Relaxed structures: Fd-3m Y2Ti2O7(110) on Fm-3m RbH(110)

1 cell of Y2Ti2O7(110) on 3 of RbH(110), with [1-10] along [1-1-2]; the film is strained by +2.4% and +2.4% in the plane and −1.6% along its normal. The learned potential PET-MAD placed the film on the substrate, for up to three pairs of terminations. DFT then relaxed up to 6 Å on each side of the interface, with the rest of the substrate held and the rest of the film rigid, and the same atoms of each slab alone.

The interface (27 H, 84 O, 27 Rb, 24 Ti and 24 Y atoms), relaxed in r2SCAN+rVV10:
186
Lattice="4.2148 5.9607 0 -8.4297 5.9607 0 0 0 53.76" pbc="T T F"
Rb -4.216 5.96 7.12
Rb -0.002 5.96 7.12
Rb 4.213 5.96 7.12
H -4.212 2.979 7.293
H 0.003 2.979 7.293
H -4.212 8.94 7.293
H -6.33 5.958 9.098
H -2.115 5.958 9.098
H 2.1 5.958 9.098
Rb -2.099 2.987 9.214
Rb -6.313 8.947 9.214
Rb -2.099 8.947 9.214
Rb -4.231 5.96 11.294
Rb -0.016 5.96 11.294
Rb 4.199 5.96 11.294
H 0 2.976 11.368
H -4.215 8.937 11.368
H 0 8.937 11.368
Rb -2.107 2.98 13.409
Rb 2.107 2.98 13.409
H -6.322 5.961 13.409
H -2.107 5.961 13.409
H 2.107 5.961 13.409
Rb -2.107 8.941 13.409
Rb 0 0 15.517
H -4.215 2.98 15.517
H 0 2.98 15.517
Rb -4.215 5.961 15.517
Rb 0 5.961 15.517
H -4.215 8.941 15.517
Rb -2.107 2.98 17.624
Rb 2.107 2.98 17.624
H -6.322 5.961 17.624
H -2.107 5.961 17.624
H 2.107 5.961 17.624
Rb -2.107 8.941 17.624
H -4.176 2.994 19.645
Rb -0.024 0.057 19.706
Rb 0.134 5.914 19.717
H -4.244 9.031 19.737
H 0.081 2.964 19.773
Rb -4.262 6.018 19.76
H -2.017 6.099 21.297
Rb -2.024 9.06 21.613
Rb -2.161 3.105 21.68
H -6.505 6.019 21.775
Rb -6.006 8.871 21.98
H 2.255 6.07 22.159
H -0.124 3.492 23.614
H -4.364 3.962 23.617
H -3.453 7.801 23.64
Rb 0.324 0.803 23.898
Rb -1.673 5.901 23.881
Rb 1.535 5.174 24.768
O -5.68 7.819 25.161
O -3.778 10.026 25.218
Ti -3.934 8.196 25.343
Y -5.369 4.459 25.465
O -1.665 8.266 25.789
O -3.564 5.906 25.879
O -0.47 1.187 27.03
O -3.962 3.598 26.987
O -0.94 5.88 27.046
O 1.921 4.054 27.22
Ti -2.693 5.042 27.237
O -6.479 5.515 27.177
Ti -0.601 7.812 27.242
Y -6.56 7.814 27.269
O -4.131 8.293 27.266
Y -4.435 10.745 27.361
O 1.019 7.191 28.199
O -1.584 3.748 28.439
Ti -1.335 1.764 28.571
Y 0.514 4.875 28.602
O -3.424 5.782 28.724
O -1.567 8.297 28.683
Ti -3.619 7.905 29.033
Y -5.689 4.982 29.097
O 0.506 2.326 29.216
O 3.103 5.904 29.265
O -5.425 7.366 29.296
O -3.675 9.78 29.307
O -2.115 2.28 30.633
Y -2.405 4.541 30.619
O -0.392 5.553 30.595
O 2.168 3.805 30.729
O -4.564 4.024 30.724
O -7.064 5.858 30.709
O -2.86 7.416 30.687
Ti -6.756 7.946 30.702
Ti -4.614 10.883 30.73
Y -0.466 7.776 30.8
O 0.451 2.34 32.118
O 2.945 5.877 32.114
O -5.478 7.366 32.114
O -3.76 9.791 32.116
Ti -1.46 1.872 32.432
Y -5.678 4.854 32.429
Y 0.645 4.853 32.431
Ti -3.569 7.836 32.429
O -1.652 3.828 32.748
O -3.377 5.876 32.746
O 0.844 7.366 32.746
O -1.657 8.303 32.744
O -0.8 1.407 34.184
O -4.24 3.836 34.185
O 1.724 4.093 34.184
Ti -2.516 4.856 34.183
O -6.754 5.615 34.184
O -0.793 5.873 34.182
Y -6.729 7.833 34.185
Ti -0.408 7.835 34.184
O -4.231 8.299 34.184
Y -4.623 10.812 34.185
O -1.653 3.831 35.623
O -3.378 5.877 35.621
O 0.844 7.366 35.622
O -1.657 8.301 35.625
Ti -1.462 1.875 35.936
Y -5.677 4.853 35.938
Y 0.644 4.854 35.936
Ti -3.567 7.833 35.939
O 0.45 2.343 36.252
O 2.945 5.876 36.253
O -5.478 7.366 36.254
O -3.76 9.789 36.255
O -2.123 2.338 37.692
O 2.082 3.836 37.693
O -4.598 4.093 37.691
Y -2.516 4.852 37.692
O -0.432 5.615 37.692
O -7.116 5.873 37.69
O -2.907 7.367 37.691
Ti -6.73 7.835 37.691
Y -0.406 7.833 37.692
Ti -4.624 10.816 37.691
O 0.451 2.34 39.133
O 2.945 5.877 39.129
O -5.478 7.366 39.129
O -3.76 9.791 39.131
Ti -1.46 1.872 39.447
Y -5.678 4.854 39.444
Y 0.645 4.853 39.446
Ti -3.569 7.836 39.444
O -1.652 3.828 39.763
O -3.377 5.876 39.761
O 0.844 7.366 39.761
O -1.657 8.303 39.759
O -4.164 3.793 41.127
O -0.787 1.373 41.198
O 1.777 4.06 41.154
Ti -2.526 4.933 41.176
O -0.764 5.833 41.173
Y -6.528 7.806 41.207
Ti -0.436 7.955 41.175
O -4.228 8.317 41.229
Y -4.545 10.703 41.171
O -6.69 5.575 41.288
O -1.651 3.808 42.599
O -3.325 5.874 42.628
O 0.859 7.355 42.597
O -1.641 8.259 42.632
Ti -1.547 1.93 42.769
Y 0.567 4.904 42.771
O 0.478 2.425 43.184
O 2.889 5.822 43.194
Y -5.791 4.94 43.316
Ti -3.441 7.75 43.278
O -5.39 7.33 43.495
O -3.68 9.717 43.532
O -2.093 2.313 44.606
Ti -6.959 7.898 44.62
Ti -4.731 11.005 44.617
O -4.468 3.99 44.702
Y -2.449 4.765 44.684
O -0.246 5.471 44.674
O -7.272 5.997 44.69
Y -0.317 7.788 44.672
O -2.623 7.161 44.806
O 2.254 3.723 44.854
O 0.453 2.337 46.12
O 2.989 5.856 46.135
Ti -1.647 2.007 46.316
Y 0.882 4.756 46.301
O 0.869 7.227 46.637
O -1.597 3.821 46.659

The strained slab of Fd-3m Y2Ti2O7(110) alone (84 O, 24 Ti and 24 Y atoms), relaxed in r2SCAN+rVV10:
132
Lattice="4.2148 5.9607 0 -8.4297 5.9607 0 0 0 34.56" pbc="T T F"
O -5.446 7.168 6.612
O -3.806 9.737 6.554
Y -5.358 4.8 6.926
Ti -3.752 7.963 6.911
O -3.307 5.823 7.108
O -1.681 8.313 7.138
O -0.509 1.163 8.428
O -4.069 3.721 8.403
O 1.851 3.959 8.539
O -6.572 5.443 8.546
Y -4.556 10.697 8.54
Ti -2.588 5.025 8.632
O -0.932 5.995 8.564
Y -6.645 7.756 8.562
Ti -0.641 7.899 8.616
O -4.197 8.261 8.629
O -1.548 3.735 9.688
O 0.926 7.33 9.762
Y 0.557 4.93 9.935
Ti -1.33 1.762 9.955
O -3.412 5.809 10.043
O -1.63 8.376 10.058
Y -5.767 4.859 10.448
Ti -3.662 7.867 10.453
O 0.466 2.251 10.604
O 2.965 5.845 10.595
O -5.465 7.33 10.621
O -3.759 9.757 10.633
O -0.365 5.568 11.947
O -2.109 2.347 12.002
O -2.912 7.316 12.035
Y -0.165 7.8 12.007
Ti -4.746 10.784 12.049
O 2.148 3.759 12.098
O -4.54 4.051 12.074
Y -2.443 4.761 12.082
O -7.078 5.834 12.052
Ti -6.802 7.792 12.057
O 0.451 2.326 13.47
O 2.945 5.862 13.466
O -5.478 7.352 13.467
O -3.76 9.777 13.468
Ti -1.459 1.858 13.784
Y -5.677 4.84 13.781
Y 0.646 4.838 13.783
Ti -3.568 7.821 13.781
O -1.652 3.814 14.1
O -3.377 5.862 14.098
O 0.845 7.352 14.099
O -1.657 8.289 14.097
O -0.799 1.392 15.536
O -4.239 3.822 15.538
O 1.725 4.079 15.536
Ti -2.515 4.842 15.536
O -6.753 5.601 15.537
O -0.793 5.859 15.535
Y -6.728 7.819 15.537
Ti -0.407 7.821 15.536
O -4.23 8.284 15.537
Y -4.622 10.798 15.537
O -1.652 3.817 16.976
O -3.377 5.862 16.974
O 0.845 7.352 16.974
O -1.656 8.287 16.978
Ti -1.461 1.861 17.289
Y -5.676 4.838 17.291
Y 0.645 4.84 17.289
Ti -3.567 7.819 17.292
O 0.451 2.329 17.604
O 2.946 5.862 17.606
O -5.477 7.352 17.606
O -3.759 9.775 17.608
O -2.123 2.324 19.044
O 2.083 3.822 19.045
O -4.598 4.079 19.044
Y -2.515 4.838 19.045
O -0.431 5.601 19.044
O -7.115 5.859 19.042
O -2.906 7.353 19.044
Ti -6.729 7.821 19.044
Y -0.406 7.819 19.045
Ti -4.623 10.802 19.043
O 0.451 2.326 20.485
O 2.945 5.862 20.481
O -5.478 7.352 20.482
O -3.76 9.777 20.483
Ti -1.459 1.858 20.799
Y -5.677 4.84 20.796
Y 0.646 4.838 20.798
Ti -3.568 7.821 20.796
O -1.652 3.814 21.115
O -3.377 5.862 21.113
O 0.845 7.352 21.114
O -1.657 8.289 21.112
O -4.163 3.779 22.48
O 1.778 4.046 22.507
Ti -2.525 4.918 22.529
O -0.763 5.819 22.525
Ti -0.435 7.941 22.528
Y -4.544 10.689 22.524
O -0.786 1.359 22.55
O -6.689 5.561 22.641
Y -6.527 7.792 22.56
O -4.227 8.303 22.581
O 0.86 7.34 23.95
O -1.651 3.794 23.951
O -3.325 5.86 23.98
O -1.64 8.245 23.985
Ti -1.546 1.916 24.121
Y 0.568 4.89 24.124
O 0.478 2.411 24.536
O 2.89 5.808 24.546
Ti -3.441 7.735 24.631
Y -5.791 4.926 24.668
O -5.389 7.316 24.848
O -3.679 9.703 24.884
O -2.092 2.299 25.958
Y -2.448 4.75 26.036
O -0.245 5.457 26.026
O -7.272 5.983 26.043
Y -0.316 7.774 26.024
Ti -6.958 7.884 25.973
Ti -4.73 10.991 25.97
O -4.467 3.976 26.055
O 2.255 3.709 26.206
O -2.622 7.147 26.158
O 0.454 2.322 27.473
O 2.989 5.842 27.487
Ti -1.646 1.992 27.668
Y 0.882 4.742 27.654
O -1.597 3.807 28.011
O 0.869 7.213 27.99
